Relaxed crystal structures

BaSe (Immm), relaxed in r2SCAN+rVV10:
{"group": "Immm", "cell": {"a": 4.11, "b": 18.053, "c": 5.245}, "sites": [["Ba", "2a", 0, 0, 0], ["Se", "2d", 0.5, 0, 0.5], ["Ba", "4h", 0, 0.1604, 0.5], ["Se", "4h", 0, 0.3386, 0.5]]}

BaSe (Cmcm), relaxed in r2SCAN+rVV10:
{"group": "Cmcm", "cell": {"a": 4.059, "b": 23.671, "c": 5.328}, "sites": [["Ba", "4c", 0, 0.4389, 0.25], ["Ba", "4c", 0, 0.6817, 0.25], ["Se", "4c", 0, 0.0607, 0.25], ["Se", "4c", 0, 0.8174, 0.25]]}
